Relaxed surfaces of OsSi2P4 (P1)

Miller indices refer to the conventional cell with roughly a = 4.9 Å, b = 4.9 Å, c = 5.5 Å, alpha = 108.1°, beta = 108.1°, gamma = 95.6°. A slab's termination, or an adsorbate's site, needn't be the most stable one. Unless it was free, the lattice is the bulk crystal's, which may come from another functional.

A (001) slab (3 Os, 12 P and 6 Si atoms), relaxed in r2SCAN with the first 7 atoms held:
21
Lattice="4.8685 0 0 -0.5143 4.8704 0 0 0 27.3986" pbc="T T F"
P 2.565 0.32 12.018
Si 0.175 2.51 12.046
P 3.837 4.221 12.996
Os 1.098 1.07 13.679
Si 2.621 2.813 14.337
P 4.482 1.888 15.345
P 1.53 4.531 15.381
P 3.996 1.891 7.031
Si 2.767 0.048 7.596
P 0.982 1.324 8.122
Os 2.687 2.983 8.873
Si 4.292 4.691 9.506
P 3.669 1.554 10.547
P 1.252 3.768 10.525
P 0.422 3.3 16.842
Si 3.419 0.618 16.872
P 2.186 2.349 17.836
Os 3.861 4.001 18.543
Si 1.17 0.816 19.222
P 4.348 2.168 19.852
P 3.129 0.395 20.277

A (1-11) slab (4 Os, 16 P and 8 Si atoms), relaxed in r2SCAN with the first 14 atoms held:
28
Lattice="6.0673 0 0 -0.8578 6.4764 0 0 0 24.315" pbc="T T F"
P 0.294 0.483 10.103
P 2.638 5.262 10.228
P -0.357 3.673 10.349
Os 3.457 2.992 10.682
P 1.248 2.277 10.97
Si 4.3 0.769 11.053
Si 0.615 5.469 11.298
P 3.783 3.459 13.017
P 0.918 1.761 13.141
P 3.99 0.172 13.262
Os 0.88 5.967 13.595
P 4.738 5.252 13.884
Si 1.723 3.744 13.966
Si 4.962 1.968 14.212
P 2.093 4.07 7.051
P 5.238 2.221 7.403
P 2.164 0.712 7.652
Os 0.015 0.108 7.921
Si 0.013 4.254 8.036
P 2.958 5.789 8.065
Si 3.213 2.562 8.306
P 1.478 6.402 15.986
P 4.474 4.712 16.104
P 1.55 3.147 16.218
Si 0.197 0.304 16.402
Os 5.363 2.422 16.364
P 3.201 1.773 16.726
Si 2.518 4.892 17.345

A (-111) slab (4 Os, 16 P and 8 Si atoms), relaxed in r2SCAN with the first 14 atoms held:
28
Lattice="6.1122 0 0 -0.8051 6.4832 0 0 0 24.2266" pbc="T T F"
P 3.221 2.509 10.079
Si -0.023 4.269 10.274
Si 3.076 5.764 10.371
Os 6.105 0.02 10.694
P 2.273 0.726 10.973
P 5.24 2.289 11.061
P 2.044 3.97 11.259
P 4.996 6.043 12.968
Si 2.557 1.319 13.163
Si 5.656 2.815 13.26
Os 1.768 3.554 13.582
P 4.048 4.26 13.862
P 0.902 5.822 13.95
P 4.625 1.021 14.148
P 0.604 5.443 7.088
Si 4.317 0.826 7.526
Si 1.364 2.278 7.718
Os 3.514 2.954 7.931
P -0.329 3.699 8.048
P 2.651 5.248 8.044
P 0.304 0.411 8.342
P 1.478 3.051 15.858
Si 4.383 4.816 16.186
Si 1.352 6.257 16.191
Os 4.399 0.699 16.34
P 0.463 1.218 16.537
P 3.443 2.759 16.851
P 0.366 4.46 17.156

A (110) slab (4 Os, 16 P and 8 Si atoms), relaxed in r2SCAN with the first 14 atoms held:
28
Lattice="5.4331 0 0 0.0764 7.2587 0 0 0 24.1262" pbc="T T F"
Si 3.487 3.611 10.093
P 0.771 1.622 10.256
Si 0.829 5.639 10.287
Os 2.427 0.013 10.637
P 4.144 1.643 11.053
P 1.441 3.59 11.131
P 4.145 5.605 11.055
Si 2.027 7.237 12.996
Si 4.726 2.006 13.19
P 4.745 5.248 13.159
Os 0.967 3.639 13.54
P 2.609 1.972 13.958
P 2.685 5.268 13.956
P 5.415 7.216 14.033
Si 5.002 7.195 7.111
P 2.386 5.218 7.239
Si 2.386 1.959 7.758
Os 3.947 3.617 7.875
P 0.153 1.922 8.084
P 0.325 5.265 8.082
P 3.038 7.089 8.261
Si 0.44 3.487 15.906
P 3.166 1.648 16.117
Si 3.306 5.596 16.129
Os 5.055 7.252 16.252
P 1.07 5.58 16.56
P 1.123 1.614 16.97
P 3.896 3.55 16.975
